Relaxed surfaces of Ba3Rb2Ag18 (R-3m)

Miller indices refer to the conventional cell with roughly a = 5.7 Å, c = 59.2 Å. A slab's termination, or an adsorbate's site, needn't be the most stable one. Unless it was free, the lattice is the bulk crystal's, which may come from another functional.

A (0001) slab (18 Ag, 3 Ba and 2 Rb atoms), relaxed in r2SCAN+rVV10:
23
Lattice="5.7389 0 0 -2.8695 4.9701 0 0 0 34.0634" pbc="T T F"
Rb 0 0 7.877
Ag 2.869 0 10.125
Ag -1.435 2.485 10.125
Ag 1.435 2.485 10.125
Ba 0 0 12.321
Ag 2.869 1.657 12.43
Ag 0 3.313 12.43
Ag 2.869 0 14.726
Ag -1.435 2.485 14.726
Ag 1.435 2.485 14.726
Ba 0 0 17.032
Ag 2.869 1.657 17.032
Ag 0 3.313 17.032
Ag 2.869 0 19.338
Ag -1.435 2.485 19.338
Ag 1.435 2.485 19.338
Ag 2.869 1.657 21.634
Ag 0 3.313 21.634
Ba 0 0 21.742
Ag 2.869 0 23.938
Ag -1.435 2.485 23.938
Ag 1.435 2.485 23.938
Rb 0 0 26.187

A (02-21) slab (90 Ag, 15 Ba and 10 Rb atoms), relaxed in r2SCAN+rVV10:
115
Lattice="5.7389 0 0 -2.8695 39.3174 0 0 0 27.874" pbc="T T F"
Rb 2.868 10.125 8.007
Ag 0 34.621 8.069
Rb 2.875 28.968 8.152
Ag 0.001 39.226 8.243
Ag 2.871 4.52 8.404
Ba 2.869 14.809 8.61
Ag 0 12.573 8.824
Ba 2.871 19.569 8.759
Ag 0 17.232 8.881
Ag -1.389 32.315 8.878
Ag 1.393 32.316 8.878
Ag -1.393 36.905 8.901
Ag 1.394 36.904 8.902
Ba 2.87 24.338 9.024
Ag 1.476 2.179 9.066
Ag 4.264 2.18 9.066
Ag 0.001 21.886 9.086
Ag 2.872 34.607 9.302
Ag 1.474 6.759 9.373
Ag 4.266 6.76 9.373
Ag 0.002 26.539 9.384
Ag 2.87 39.181 9.493
Ag 0 4.438 9.65
Ag 0.001 14.881 10.436
Ag 0.002 19.488 10.595
Ag 0 24.096 10.825
Rb 0.008 29.843 11.055
Ag 1.457 12.555 11.188
Ag 4.287 12.556 11.191
Ag 2.872 32.246 11.241
Ba 0.002 34.425 11.233
Ag 1.45 17.16 11.299
Ag 4.29 17.161 11.299
Ag 2.869 36.799 11.328
Ba 0 39.104 11.404
Ag 0.001 2.086 11.496
Ag -1.447 21.749 11.501
Ag 1.446 21.749 11.501
Ba 2.869 4.465 11.571
Ag -0.001 6.627 11.746
Rb 2.871 8.966 11.745
Ag -1.456 26.338 11.764
Ag 1.454 26.338 11.767
Ag 2.87 14.858 12.018
Ag 2.868 19.421 12.191
Ag 2.869 23.978 12.414
Ag 2.871 34.467 12.981
Ag 2.869 39.034 13.123
Ag 0 4.28 13.316
Rb 0.007 10.286 13.548
Ag 2.872 12.537 13.649
Ba 0.001 14.726 13.744
Ag -1.434 32.115 13.685
Ag 1.437 32.116 13.686
Ag 2.871 17.072 13.838
Ba 0 19.345 13.937
Ag -1.434 36.72 13.852
Ag 1.436 36.72 13.854
Ag 1.434 1.969 14.022
Ag 4.303 1.969 14.02
Ag 2.868 21.617 14.036
Ba -0.001 23.963 14.13
Ag 1.434 6.574 14.189
Ag 4.301 6.573 14.188
Ag 2.867 26.152 14.225
Rb -0.007 28.403 14.326
Ag 0 34.41 14.558
Ag 0 38.972 14.751
Ag 2.868 4.223 14.893
Ag 2.87 14.711 15.461
Ag 2.871 19.268 15.683
Ag 2.869 23.831 15.856
Ag 1.456 12.351 16.11
Ag 4.285 12.351 16.107
Rb 2.867 29.723 16.129
Ag 0.001 32.062 16.128
Ba 2.87 34.224 16.303
Ag 1.447 16.94 16.373
Ag 4.293 16.94 16.373
Ag -0.001 36.603 16.378
Ag 2.87 1.89 16.546
Ba 2.869 38.902 16.47
Ba -0.002 4.264 16.641
Ag 2.866 6.443 16.633
Ag -1.45 21.529 16.575
Ag 1.449 21.528 16.575
Ag -1.457 26.134 16.686
Ag 1.452 26.134 16.683
Rb -0.008 8.846 16.819
Ag 0 14.593 17.049
Ag -0.002 19.201 17.279
Ag -0.001 23.808 17.438
Ag 0 34.251 18.224
Ag 0 38.825 18.381
Ag -0.002 12.15 18.491
Ag -1.474 31.93 18.501
Ag 1.473 31.929 18.501
Ag 2.867 4.082 18.572
Ba 2.869 14.351 18.85
Ag -0.001 16.803 18.788
Ag -1.476 36.51 18.808
Ag 1.475 36.51 18.808
Ag 1.393 1.784 18.973
Ag 4.344 1.785 18.972
Ag 1.389 6.374 18.996
Ag 4.346 6.373 18.996
Ag 0 21.457 18.993
Ag 0 26.116 19.05
Ba 2.868 19.12 19.115
Ba 2.869 23.88 19.264
Ag 2.868 34.169 19.47
Ag 2.868 38.78 19.631
Rb 2.864 9.721 19.722
Ag 0 4.068 19.805
Rb 2.871 28.564 19.867

A (11-20) slab (72 Ag, 12 Ba and 8 Rb atoms), relaxed in r2SCAN+rVV10:
92
Lattice="9.9401 0 0 3.3134 19.6412 0 0 0 27.3782" pbc="T T F"
Ag 2.42 2.313 8.098
Ag 10.834 17.328 8.098
Ag 2.475 7.045 8.206
Ag 10.779 12.596 8.206
Rb 9.388 9.213 8.537
Rb 3.866 10.428 8.537
Ba 0 0 9.059
Ba 9.982 4.699 9.185
Ba 3.271 14.942 9.185
Ag 3.447 4.632 9.299
Ag 9.807 15.01 9.299
Ag 4.993 2.31 9.441
Ag 8.26 17.332 9.441
Ag 3.418 0.012 9.474
Ag 6.513 4.627 9.518
Ag 6.74 15.014 9.518
Ag 9.836 19.629 9.474
Ag 4.963 6.933 9.593
Ag 8.291 12.708 9.593
Ag 7.472 2.297 10.732
Ag 5.782 17.344 10.732
Ag 2.507 2.359 10.823
Ag 10.747 17.282 10.823
Ag 2.416 6.883 10.891
Ag 7.403 6.91 10.886
Ag 5.85 12.732 10.886
Ag 10.837 12.758 10.891
Ag 1.631 0.006 12.083
Ag 8.293 4.565 12.143
Ag 4.96 15.077 12.143
Ag 11.622 19.636 12.083
Ag 9.928 2.284 12.166
Ag 1.57 4.581 12.192
Ag 9.886 6.906 12.22
Rb 4.817 9.216 12.181
Rb 8.436 10.425 12.181
Ag 3.367 12.735 12.22
Ag 11.684 15.061 12.192
Ag 3.326 17.358 12.166
Ba 4.931 4.686 12.311
Ba 8.323 14.955 12.311
Ba 4.97 0 12.367
Ag 2.465 2.275 13.7
Ag 7.435 2.275 13.678
Ag 2.444 6.854 13.686
Ag 7.414 6.854 13.693
Ag 5.839 12.787 13.693
Ag 10.809 12.787 13.686
Ag 5.819 17.367 13.678
Ag 10.789 17.367 13.7
Ba 0 0 15.011
Ba 9.901 4.686 15.067
Ba 3.352 14.955 15.067
Ag 4.958 2.284 15.213
Ag 3.323 4.565 15.235
Ag 6.54 4.581 15.186
Ag 4.916 6.906 15.159
Rb 9.787 9.216 15.197
Rb 3.466 10.425 15.197
Ag 8.337 12.735 15.159
Ag 6.714 15.061 15.186
Ag 9.93 15.077 15.235
Ag 8.296 17.358 15.213
Ag 6.601 0.006 15.295
Ag 6.652 19.636 15.295
Ag 2.433 6.91 16.492
Ag 7.386 6.883 16.487
Ag 10.821 12.732 16.492
Ag 5.867 12.758 16.487
Ag 2.502 2.297 16.646
Ag 7.477 2.359 16.555
Ag 5.777 17.282 16.555
Ag 10.752 17.344 16.646
Ag 9.933 6.933 17.785
Ag 3.321 12.708 17.785
Ag 8.388 0.012 17.904
Ag 9.963 2.31 17.937
Ag 1.543 4.627 17.861
Ag 11.71 15.014 17.861
Ag 3.29 17.332 17.937
Ag 4.865 19.629 17.904
Ag 8.417 4.632 18.079
Ag 4.837 15.01 18.079
Ba 5.012 4.699 18.194
Ba 8.241 14.942 18.194
Ba 4.97 0 18.319
Rb 4.418 9.213 18.841
Rb 8.836 10.428 18.841
Ag 7.445 7.045 19.172
Ag 5.809 12.596 19.172
Ag 7.39 2.313 19.28
Ag 5.864 17.328 19.28

A (10-14) slab (54 Ag, 9 Ba and 6 Rb atoms), relaxed in r2SCAN+rVV10 with the first 44 atoms held:
69
Lattice="5.7389 0 0 0 20.729 0 0 0 32.8317" pbc="T T F"
Ag 1.435 10.212 12.413
Ag 4.304 10.212 12.413
Ag 2.869 12.663 12.461
Ba 0 17.551 12.56
Ag 2.869 1.71 12.659
Ag 1.435 4.161 12.707
Ag 4.304 4.161 12.707
Ag 2.869 15.366 13.296
Ba 0 13.102 14.061
Ag 2.869 18.08 14.13
Ag 0 2.239 14.229
Ag 1.435 20.531 14.177
Ag 4.304 20.531 14.177
Rb 2.869 7.016 14.366
Ag 2.869 11.007 14.768
Ag 0 4.956 15.061
Rb 0 8.946 15.463
Ag 2.869 13.724 15.6
Ag 1.434 16.161 15.652
Ag 4.305 16.161 15.652
Ag 0 18.612 15.699
Ba 2.869 2.861 15.768
Ag 0 0.596 16.533
Ag 1.435 11.801 17.123
Ag 4.304 11.801 17.123
Ag 0 14.252 17.17
Ba 2.869 19.14 17.269
Ag 0 3.299 17.368
Ag 1.435 5.75 17.416
Ag 4.304 5.75 17.416
Ag 0 16.955 18.006
Ba 2.869 14.691 18.77
Ag 0 19.669 18.839
Ag 1.434 1.39 18.886
Ag 4.305 1.39 18.886
Ag 2.869 3.828 18.939
Rb 0 8.605 19.075
Ag 0 12.596 19.477
Ag 2.869 6.545 19.77
Rb 2.869 10.535 20.172
Ag 0 15.312 20.309
Ag 1.435 17.75 20.361
Ag 4.304 17.75 20.361
Ag 2.869 20.201 20.408
Ag 0 0.175 8.071
Ag 1.377 2.628 8.269
Ag 4.362 2.628 8.269
Ag 2.869 0.523 9.248
Ag 1.394 18.92 9.498
Ag 4.345 18.92 9.498
Ag 0 16.502 9.576
Rb 0 5.863 9.84
Ag 2.869 3.4 10.44
Ag 2.869 16.925 10.773
Ba 0 1.241 11.04
Ag 0 12.151 11.019
Ag 1.403 14.557 11.007
Ag 4.336 14.557 11.007
Ag 2.869 19.731 11.788
Ba 0 4.468 20.623
Ag 2.869 2.169 21.203
Ag 1.427 13.395 21.762
Ag 4.312 13.395 21.762
Ag 2.869 15.834 21.864
Ba 0 0.03 22.121
Ag 2.869 18.519 22.676
Ba 0 16.297 23.591
Ag 2.869 14.068 24.038
Rb 0 11.81 24.567

A (01-12) slab (54 Ag, 9 Ba and 6 Rb atoms), relaxed in r2SCAN+rVV10 with the first 31 atoms held:
69
Lattice="5.7389 0 0 0 19.9187 0 0 0 31.2445" pbc="T T F"
Ag 0 17.715 12.728
Rb 2.869 8.483 12.851
Ag 1.435 4.744 13.06
Ag 4.304 4.744 13.06
Ag 0 10.628 13.213
Ag 0 2.33 13.493
Ba 2.869 12.808 13.58
Ag 0 15.165 13.977
Ba 2.869 17.439 14.361
Ag 0 19.712 14.746
Ba 2.869 2.15 15.143
Ag 0 12.628 15.23
Ag 0 4.331 15.51
Ag 1.435 10.214 15.663
Ag 4.304 10.214 15.663
Rb 2.869 6.475 15.872
Ag 0 17.162 15.995
Ag 1.435 14.751 16.429
Ag 4.304 14.751 16.429
Ag 0 1.78 16.76
Ag 2.869 12.352 16.864
Ag 1.434 19.299 17.195
Ag 4.305 19.299 17.195
Ag 2.869 16.889 17.629
Rb 0 7.657 17.752
Ag 1.435 3.917 17.961
Ag 4.304 3.917 17.961
Ag 2.869 9.801 18.114
Ag 2.869 1.503 18.394
Ba 0 11.981 18.481
Ag 2.869 14.338 18.878
Rb 0 9.628 7.358
Ag 2.869 11.5 8.413
Ba 0 13.779 8.566
Ag 2.869 16.003 9.107
Ba 0 18.318 9.302
Ag 2.869 0.626 9.872
Ba 0 2.965 10.112
Ag 2.869 13.465 10.372
Ag 2.869 5.139 10.688
Rb 0 7.359 10.705
Ag 1.411 11.037 10.752
Ag 4.328 11.037 10.752
Ag 2.869 18.002 11.093
Ag 1.416 15.606 11.499
Ag 4.323 15.606 11.499
Ag 2.869 2.6 11.878
Ag 0 13.199 11.902
Ag 1.413 0.213 12.26
Ag 4.326 0.213 12.26
Ba 0 16.606 19.305
Ag 2.869 18.881 19.673
Ba 0 1.327 20.081
Ag 2.869 3.517 20.353
Ag 1.393 9.462 20.435
Ag 4.346 9.462 20.435
Ag 2.869 11.794 20.376
Ag 2.869 16.288 21.124
Ag 1.397 13.942 21.289
Ag 4.342 13.942 21.289
Rb 0 6.08 21.459
Ag 0 11.557 21.645
Ag 2.869 0.845 21.909
Ag 1.395 18.439 22.072
Ag 4.344 18.439 22.072
Ag 0 16.059 22.433
Ag 1.392 3.033 22.658
Ag 4.347 3.033 22.658
Ag 0 0.665 23.189

A (01-15) slab (54 Ag, 9 Ba and 6 Rb atoms), relaxed in r2SCAN+rVV10 with the first 45 atoms held:
69
Lattice="5.7389 0 0 2.8695 21.3165 0 0 0 33.5618" pbc="T T F"
Rb 2.869 1.361 12.529
Ag 5.739 6.134 12.745
Ag 1.434 8.569 12.873
Ag 4.305 8.569 12.873
Ag 2.869 11.015 13.005
Ba 5.739 15.987 13.304
Ag 5.739 3.364 13.375
Ba 2.869 5.402 14.234
Ag 2.869 18.024 14.163
Ag 5.739 10.374 14.533
Ag 4.304 12.819 14.665
Ag 7.174 12.819 14.665
Ag 2.869 15.254 14.793
Rb 5.739 20.028 15.008
Ag 5.739 7.604 15.162
Ag 1.435 2.399 15.664
Ag 4.304 2.399 15.664
Ag 5.739 4.848 15.798
Ba 2.869 9.729 16.059
Ag 5.739 14.61 16.319
Ag 4.304 17.058 16.453
Ag 7.173 17.058 16.453
Ag 5.739 11.853 16.955
Rb 2.869 20.746 17.109
Ag 2.869 4.203 17.324
Ag 1.435 6.638 17.452
Ag 4.304 6.638 17.452
Ag 5.739 9.084 17.585
Ba 2.869 14.056 17.883
Ag 2.869 1.433 17.954
Ag 5.739 16.093 18.742
Ba 5.739 3.47 18.813
Ag 2.869 8.442 19.112
Ag 4.305 10.888 19.244
Ag 7.173 10.888 19.244
Ag 5.739 13.323 19.372
Rb 2.869 18.097 19.588
Ag 2.869 5.673 19.741
Ag 1.435 0.467 20.244
Ag 4.304 0.467 20.244
Ag 2.869 2.916 20.377
Ba 5.739 7.797 20.638
Ag 2.869 12.678 20.898
Ag 4.304 15.127 21.032
Ag 7.174 15.127 21.032
Rb 5.739 3.071 8.179
Ag 2.869 5.201 8.932
Ba 5.739 7.388 9.555
Ag 2.869 9.518 10.617
Ag 1.43 4.335 11.151
Ag 4.309 4.335 11.151
Ag 2.869 6.781 11.233
Ba 5.739 11.712 11.342
Ag 2.869 13.761 12.413
Ag 2.869 9.907 21.566
Ag 5.739 2.292 21.776
Ag 1.403 4.688 21.966
Ag 4.336 4.688 21.966
Ag 2.869 7.028 22.366
Ba 5.739 12.068 22.482
Ag 2.869 14.169 23.246
Ag 5.739 6.511 23.539
Ag 1.395 8.911 23.79
Ag 4.344 8.911 23.79
Rb 5.739 16.394 24.136
Ag 2.869 11.211 24.205
Ag 5.739 10.766 25.366
Ag 4.356 13.217 25.366
Ag 7.121 13.217 25.366

A (10-11) slab (54 Ag, 9 Ba and 6 Rb atoms), relaxed in r2SCAN+rVV10 with the first 27 atoms held:
69
Lattice="5.7389 0 0 -2.8695 19.711 0 0 0 30.5749" pbc="T T F"
Rb 2.869 9.467 12.72
Ag 0 7.3 12.902
Ba 2.869 5.097 13.089
Ag 0 2.716 13.29
Ba 2.869 0.418 13.483
Ag 2.869 17.831 13.676
Ba 0 15.449 13.878
Ag 2.869 13.246 14.064
Rb 0 11.079 14.247
Ag 0 5.14 14.747
Ag 0 0.556 15.134
Ag 1.435 7.509 15.379
Ag 4.304 7.509 15.379
Ag 2.869 15.686 15.521
Ag 1.434 2.924 15.765
Ag 4.305 2.924 15.765
Ag -1.434 18.04 16.154
Ag 1.434 18.04 16.154
Ag 2.869 5.279 16.398
Ag -1.435 13.455 16.54
Ag 1.435 13.455 16.54
Ag 2.869 0.698 16.785
Ag 0 15.824 17.171
Rb 0 9.885 17.672
Ag 2.869 7.718 17.855
Ba 0 5.515 18.041
Ag 2.869 3.133 18.243
Ba 0 4.752 7.97
Ag 2.87 6.815 8.09
Ba 2.869 19.704 8.342
Ag 2.87 2.307 8.351
Rb 2.872 10.314 8.742
Ag -0.001 17.395 8.747
Ba 2.871 14.992 8.783
Ag 0.003 12.815 9.242
Ag 2.869 4.692 9.834
Ag 2.869 0.125 10.167
Ag 1.431 7.07 10.483
Ag 4.307 7.07 10.483
Ag 0.002 15.255 10.595
Ag 1.412 2.478 10.761
Ag 4.327 2.478 10.762
Ag -1.455 17.613 11.154
Ag 1.456 17.613 11.153
Ag 0 4.824 11.374
Ag -1.455 13.023 11.606
Ag 1.456 13.023 11.607
Ag 0 0.263 11.768
Ag 2.869 15.404 12.153
Ba 0.001 0.842 18.478
Ag -0.001 18.251 18.669
Ba 2.869 15.897 18.879
Ag 0 13.67 18.984
Rb 2.87 11.421 19.253
Ag 2.869 5.599 19.976
Ag 1.404 7.95 20.228
Ag 4.335 7.95 20.229
Ag 2.871 1.017 20.34
Ag 1.399 3.363 20.674
Ag 4.342 3.362 20.673
Ag 0 16.163 20.769
Ag -1.474 18.486 21.093
Ag 1.474 18.486 21.094
Ag 0.001 5.728 21.218
Ag -1.474 13.891 21.347
Ag 1.474 13.89 21.346
Ag 0 1.137 21.621
Ag 2.869 16.238 22.02
Rb 0.003 10.646 22.449

A (20-25) slab (90 Ag, 15 Ba and 10 Rb atoms), relaxed in r2SCAN+rVV10 with the first 67 atoms held:
115
Lattice="5.7389 0 0 -2.8695 40.1463 0 0 0 31.6912" pbc="T T F"
Ag 0 35.988 12.394
Ag 2.869 18.329 12.731
Ag -1.435 38.403 12.732
Ag 1.435 38.403 12.732
Rb 2.869 9.912 12.813
Ag 2.869 25.428 12.927
Ag 0 0.685 13.066
Ba 0 15.991 13.224
Ag 0 7.784 13.262
Ag -1.435 27.857 13.262
Ag 1.435 27.857 13.262
Ba 2.869 5.62 13.718
Ag 2.869 13.827 13.681
Ag -1.435 33.901 13.68
Ag 1.435 33.901 13.68
Ag 2.869 20.926 13.877
Ag 2.869 36.329 14.015
Rb 0 11.7 14.129
Ag 0 3.282 14.212
Ag -1.435 23.355 14.211
Ag 1.435 23.355 14.211
Ag 0 25.769 14.549
Ba 2.869 1.025 14.687
Ag 2.869 16.428 14.825
Ag 1.434 18.842 15.163
Ag 4.305 18.842 15.163
Rb 2.869 30.498 15.245
Ag 2.869 38.915 15.162
Ag 0 5.868 15.359
Ag 0 21.271 15.497
Ag 1.435 8.297 15.693
Ag 4.304 8.297 15.693
Ag 0 28.37 15.693
Ba 0 36.577 15.656
Ag 1.435 14.34 16.112
Ag 4.304 14.34 16.112
Ba 2.869 26.206 16.15
Ag 2.869 34.413 16.112
Ag 0 1.366 16.308
Ag 0 16.769 16.447
Ag 1.434 3.795 16.642
Ag 4.305 3.795 16.642
Ag 0 23.868 16.643
Rb 0 32.286 16.561
Ag 2.869 6.209 16.98
Ba 2.869 21.611 17.118
Ag 2.869 37.014 17.257
Ag 0 19.355 17.594
Ag -1.434 39.428 17.595
Ag 1.434 39.428 17.595
Rb 0 10.937 17.676
Ag 0 26.454 17.79
Ag 2.869 1.71 17.929
Ag 2.869 8.809 18.125
Ba 2.869 17.016 18.087
Ag -1.435 28.883 18.125
Ag 1.435 28.883 18.125
Ag 0 14.853 18.544
Ag -1.435 34.926 18.544
Ag 1.435 34.926 18.544
Ba 0 6.646 18.581
Ag 0 21.952 18.74
Ag 0 37.355 18.878
Rb 2.869 12.725 18.992
Ag 2.869 4.307 19.075
Ag -1.434 24.38 19.074
Ag 1.434 24.38 19.074
Rb 0 9.15 8.322
Ag 2.869 6.841 8.569
Ba 0 4.569 8.718
Ag 2.869 2.256 9.365
Rb 0 29.254 9.578
Ba 2.869 40.105 9.67
Ag 0 37.889 10.339
Ag 2.869 4.82 10.512
Ba 2.869 35.508 10.662
Ag 1.428 7.233 10.91
Ag 4.311 7.233 10.91
Ag 2.869 27.413 10.906
Ba 0 25.161 11.196
Ag 0 33.36 11.334
Ag 2.869 0.328 11.436
Ag 1.416 2.731 11.739
Ag 4.323 2.731 11.739
Rb 2.869 31.136 11.704
Ag 2.869 22.855 11.818
Ag 0 5.128 12.076
Ba 0 20.561 12.126
Ag 2.869 26.769 19.268
Ba 0 2.046 19.589
Ag 0 17.582 19.875
Ag 1.469 19.925 19.973
Ag 4.27 19.925 19.973
Ag 0 39.931 20.063
Ag 2.869 22.306 20.21
Ag 1.391 9.219 20.427
Ag 4.348 9.219 20.427
Ag 2.869 6.889 20.491
Ba 2.869 37.607 20.547
Ag 1.479 15.455 20.801
Ag 4.26 15.455 20.801
Ag 0 35.399 20.88
Ag 2.869 17.839 21.162
Rb 2.869 32.851 21.154
Ag 2.869 2.406 21.414
Ag 1.398 4.763 21.47
Ag 4.341 4.763 21.47
Ag 0 7.165 21.722
Ag 1.394 0.277 22.445
Ag 4.345 0.277 22.445
Ag 0 38.085 22.409
Ag 0 2.68 22.687
Ag -1.493 35.88 23.129
Ag 1.493 35.88 23.129
Ag 2.869 38.289 23.629

A (11-26) slab (72 Ag, 12 Ba and 8 Rb atoms), relaxed in r2SCAN+rVV10 with the first 40 atoms held:
92
Lattice="9.9401 0 0 3.3134 20.4625 0 0 0 28.2095" pbc="T T F"
Ag 4.97 1.801 11.91
Ag 5.799 17.445 11.997
Ag 10.769 17.445 11.998
Ag 3.314 12.616 12.081
Ag 5.799 7.797 12.168
Ag 10.769 7.797 12.167
Rb 9.94 3.889 12.52
Ag 4.97 14.83 12.728
Ba 8.283 14.829 12.728
Ag 11.597 14.828 12.727
Rb 3.313 5.307 12.935
Ag 2.485 1.399 13.288
Ag 7.455 1.399 13.287
Ag 3.313 17.043 13.374
Ag 8.283 7.394 13.545
Ag 5.798 12.213 13.457
Ag 10.768 12.213 13.459
Ag 4.97 19.243 14.017
Ag 11.597 19.244 14.018
Ba 8.283 19.337 14.045
Ba 3.313 9.517 14.165
Ag 6.627 9.61 14.192
Ag 9.94 9.609 14.192
Ag 9.94 0.996 14.665
Ag 8.284 11.811 14.835
Ag 5.799 16.64 14.752
Ag 10.769 16.64 14.751
Ag 5.799 6.992 14.922
Ag 10.769 6.992 14.922
Rb 4.97 3.084 15.275
Ba 3.313 14.024 15.482
Ag 6.627 14.023 15.482
Ag 9.94 14.026 15.482
Rb 8.283 4.502 15.689
Ag 2.485 0.594 16.042
Ag 7.455 0.594 16.042
Ag 8.283 16.238 16.129
Ag 5.798 11.408 16.213
Ag 10.768 11.409 16.212
Ag 3.313 6.59 16.299
Ag 10.86 13.733 8.123
Ag 8.24 8.935 8.373
Ba 3.261 11.099 8.514
Rb 2.674 5.533 8.637
Ag 9.824 11.179 8.712
Ag 6.702 11.194 8.822
Ag 8.268 13.404 9.403
Ag 5.712 18.205 9.39
Ag 5.719 8.634 9.467
Ag 10.724 8.607 9.507
Ba 3.314 15.665 9.789
Rb 7.684 5.758 9.903
Ag 6.726 15.625 9.983
Ag 9.852 15.634 10.015
Ag 5.747 13.073 10.649
Ag 7.42 2.186 10.665
Ag 2.549 2.328 10.684
Ag 10.762 13.006 10.733
Ag 8.296 17.828 10.686
Ag 3.297 8.241 10.787
Ba 3.328 20.233 11.082
Ag 6.727 20.094 11.188
Ag 9.842 20.025 11.275
Ba 8.273 10.26 11.436
Ag 11.618 10.438 11.429
Ag 4.935 10.461 11.414
Ag 6.661 18.392 16.795
Ag 9.919 18.415 16.78
Ba 3.324 18.593 16.774
Ag 1.755 8.828 16.935
Ag 4.87 8.759 17.022
Ba 8.269 8.621 17.127
Ag 4.987 0.15 17.423
Ag 5.734 6.063 17.525
Ag 10.804 6.205 17.544
Ag 3.301 11.026 17.523
Ag 10.775 15.847 17.476
Ag 5.85 15.781 17.561
Ag 4.87 13.228 18.227
Ag 11.685 13.22 18.195
Rb 0.6 2.632 18.306
Ba 8.283 13.188 18.42
Ag 5.878 20.219 18.743
Ag 10.813 20.247 18.703
Ag 5.885 10.648 18.82
Ag 3.329 15.449 18.806
Ag 4.895 17.66 19.387
Ag 11.712 17.675 19.497
Rb 5.609 2.857 19.573
Ba 8.336 17.755 19.695
Ag 3.357 19.918 19.837
Ag 10.677 15.12 20.086

A (02-27) slab (90 Ag, 15 Ba and 10 Rb atoms), relaxed in r2SCAN+rVV10 with the first 73 atoms held:
115
Lattice="5.7389 0 0 2.8695 40.9585 0 0 0 32.4845" pbc="T T F"
Ag 2.869 10.204 12.397
Ag 5.739 22.179 12.477
Rb 5.739 5.437 12.717
Ba 2.869 35.33 12.905
Rb 2.869 24.264 13.093
Ag 5.739 30.45 13.192
Ag 2.869 7.522 13.333
Ag 4.304 28.002 13.332
Ag 7.173 28.002 13.332
Ag 5.739 19.496 13.413
Ag 1.434 17.062 13.557
Ag 4.305 17.062 13.557
Ag 5.739 37.541 13.558
Ag 2.869 14.617 13.699
Ba 5.739 9.643 13.958
Ba 2.869 39.834 14.234
Ag 5.739 34.859 14.493
Ag 2.869 11.935 14.634
Ag 4.304 32.414 14.635
Ag 7.174 32.414 14.635
Ag 2.869 29.98 14.78
Ag 2.869 0.996 14.86
Ag 4.304 21.475 14.86
Ag 7.174 21.475 14.86
Ag 2.869 19.026 15.001
Rb 5.739 25.212 15.1
Ba 5.739 14.147 15.288
Rb 5.739 3.081 15.476
Ag 2.869 9.267 15.575
Ag 1.435 6.819 15.716
Ag 4.304 6.819 15.716
Ag 2.869 27.298 15.716
Ag 5.739 39.272 15.796
Ag 2.869 16.358 15.942
Ag 4.305 36.838 15.941
Ag 7.173 36.838 15.941
Ag 2.869 34.393 16.083
Ba 5.739 29.419 16.342
Ba 5.739 18.651 16.618
Ag 2.869 13.677 16.877
Ag 1.434 11.232 17.019
Ag 4.305 11.232 17.019
Ag 2.869 31.711 17.018
Ag 1.435 0.292 17.244
Ag 4.304 0.292 17.244
Ag 5.739 8.797 17.163
Ag 2.869 20.771 17.243
Ag 2.869 38.802 17.385
Rb 2.869 4.03 17.483
Ba 5.739 33.922 17.671
Rb 5.739 22.857 17.859
Ag 2.869 29.043 17.958
Ag 5.739 6.115 18.099
Ag 4.304 26.594 18.099
Ag 7.174 26.594 18.099
Ag 2.869 18.089 18.179
Ag 1.435 15.655 18.324
Ag 4.304 15.655 18.324
Ag 2.869 36.134 18.325
Ag 5.739 13.21 18.466
Ba 2.869 8.236 18.725
Ba 5.739 38.426 19.001
Ag 2.869 33.452 19.26
Ag 5.739 10.528 19.401
Ag 4.305 31.007 19.402
Ag 7.173 31.007 19.402
Ag 5.739 28.573 19.547
Ag 1.435 20.068 19.627
Ag 4.304 20.068 19.627
Ag 2.869 40.547 19.627
Ag 5.739 17.619 19.768
Ba 2.869 12.74 20.055
Rb 2.869 1.674 20.243
Rb 2.869 6.65 8.205
Ag 5.739 8.856 8.714
Ba 2.869 11.096 9.084
Ag 5.739 13.333 9.894
Rb 2.869 26.797 9.913
Ba 2.869 15.587 10.371
Ag 5.739 10.685 10.828
Ag 1.438 8.241 11.017
Ag 4.301 8.241 11.017
Ag 5.739 28.698 11.031
Ag 5.739 17.75 11.211
Ba 2.869 30.891 11.485
Ba 2.869 20.052 11.712
Ag 5.739 15.084 12.108
Ag 1.458 12.657 12.223
Ag 4.281 12.657 12.223
Ag 5.739 33.102 12.289
Ag 1.478 5.488 20.361
Ag 4.261 5.488 20.361
Ag 5.739 7.813 20.592
Ag 5.739 14.949 20.74
Ag 5.739 32.984 20.7
Ag 4.337 35.373 20.651
Ag 7.141 35.373 20.651
Ag 2.869 37.716 20.738
Ba 2.869 17.206 21.412
Ag 1.472 9.851 21.739
Ag 4.267 9.851 21.739
Ag 2.869 7.436 21.808
Ag 4.349 39.758 21.83
Ag 7.129 39.758 21.83
Ag 5.739 12.207 21.857
Ag 5.739 19.373 21.932
Ag 5.739 37.353 22.005
Rb 2.869 21.692 22.564
Ag 2.869 11.831 23.102
Ag 1.474 14.234 23.068
Ag 4.265 14.234 23.068
Ag 5.739 16.563 23.219
Ag 1.488 18.682 24.15
Ag 4.251 18.682 24.15
Ag 2.869 16.249 24.43
